Relaxed surfaces of AgZn2AlTe4 (I-4)

Miller indices refer to the conventional cell with roughly a = 6.2 Å, c = 12.1 Å. A slab's termination, or an adsorbate's site, needn't be the most stable one. Unless it was free, the lattice is the bulk crystal's, which may come from another functional.

A (102) slab (5 Ag, 5 Al, 20 Te and 10 Zn atoms), relaxed in r2SCAN+rVV10 with the first 8 atoms held:
40
Lattice="6.1585 0 0 0 17.4242 0 0 0 23.236" pbc="T T F"
Zn 0 0.003 11.625
Te 1.499 2.198 11.556
Zn 0 4.359 11.625
Al 0 8.715 11.625
Te 1.58 10.824 11.643
Ag 0 13.071 11.625
Te 1.601 15.303 11.623
Te 1.478 6.534 11.68
Te 1.407 6.554 6.724
Te 1.63 15.06 7.139
Te 1.88 2.34 7.16
Te 1.633 10.832 7.274
Ag 0.561 0.07 7.816
Zn 0.501 4.434 7.845
Zn 0.408 8.582 7.837
Al 0.444 12.994 8.033
Ag 2.682 6.46 9.151
Al 3.121 2.2 9.417
Te 4.476 13.078 9.438
Zn 2.989 15.347 9.36
Te 4.581 0 9.483
Te 4.614 4.384 9.493
Te 4.607 8.614 9.502
Zn 3.126 10.782 9.484
Te 4.558 0.075 13.748
Te 4.644 4.332 13.782
Zn 3.12 6.592 13.814
Te 4.612 8.758 13.766
Te 4.505 13.045 13.818
Al 3.139 15.275 13.779
Zn 2.938 10.825 13.957
Ag 2.701 2.271 14.079
Al 0.561 4.265 15.328
Zn 0.453 13.036 15.327
Zn 0.38 0.025 15.373
Ag 0.591 8.634 15.453
Te 1.68 15.293 15.955
Te 1.872 6.308 16.109
Te 1.697 11.004 16.204
Te 1.353 2.123 16.491

A (102) slab (8 Ag, 8 Al, 32 Te and 16 Zn atoms), relaxed in r2SCAN+rVV10 with the first 18 atoms held:
64
Lattice="6.1585 0 0 0 17.4242 0 0 0 29.7701" pbc="T T F"
Te 1.478 6.534 11.68
Te 4.578 8.733 13.734
Ag 3.079 2.182 13.803
Te 4.68 4.415 13.801
Zn 3.079 6.538 13.803
Zn 3.079 10.894 13.803
Al 3.079 15.25 13.803
Te 4.659 17.359 13.821
Te 4.558 13.069 13.858
Te 1.499 15.269 15.912
Zn 0 0.005 15.981
Te 1.478 2.181 16.036
Al 0 4.361 15.981
Te 1.58 6.47 15.999
Ag 0 8.717 15.981
Te 1.601 10.95 15.979
Zn 0 13.073 15.981
Te 4.578 4.38 18.09
Te 1.397 6.558 6.74
Te 1.854 2.35 7.119
Te 1.607 15.075 7.152
Te 1.625 10.846 7.276
Ag 0.531 0.091 7.814
Zn 0.47 4.431 7.835
Zn 0.411 8.594 7.843
Al 0.433 13.005 8.051
Ag 2.701 6.486 9.153
Al 3.067 2.206 9.392
Zn 2.993 15.357 9.359
Te 4.561 0.025 9.496
Te 4.588 4.38 9.491
Te 4.61 8.629 9.509
Zn 3.112 10.786 9.484
Te 4.461 13.081 9.453
Te 1.498 2.22 11.544
Zn 6.149 0.031 11.625
Zn 6.128 4.369 11.615
Al 6.141 8.685 11.65
Te 1.562 10.805 11.645
Ag 0.013 13.092 11.61
Te 1.61 15.33 11.614
Zn 3.072 2.196 18.125
Zn 3.068 6.537 18.132
Ag 3.111 15.2 18.147
Te 4.667 0.067 18.159
Te 4.551 8.709 18.219
Al 3.068 10.903 18.169
Te 4.706 12.969 18.202
Al 0.047 0.027 20.309
Te 1.49 2.239 20.27
Te 1.549 6.528 20.287
Te 1.519 10.922 20.301
Te 1.428 15.23 20.328
Zn 6.15 8.776 20.369
Zn 6.037 13.02 20.518
Ag 5.832 4.426 20.606
Zn 3.463 2.193 21.901
Al 3.605 6.46 21.864
Zn 3.522 15.217 21.851
Ag 3.659 10.826 21.993
Te 4.763 0.044 22.496
Te 4.919 8.49 22.67
Te 4.767 13.191 22.749
Te 4.428 4.311 22.988
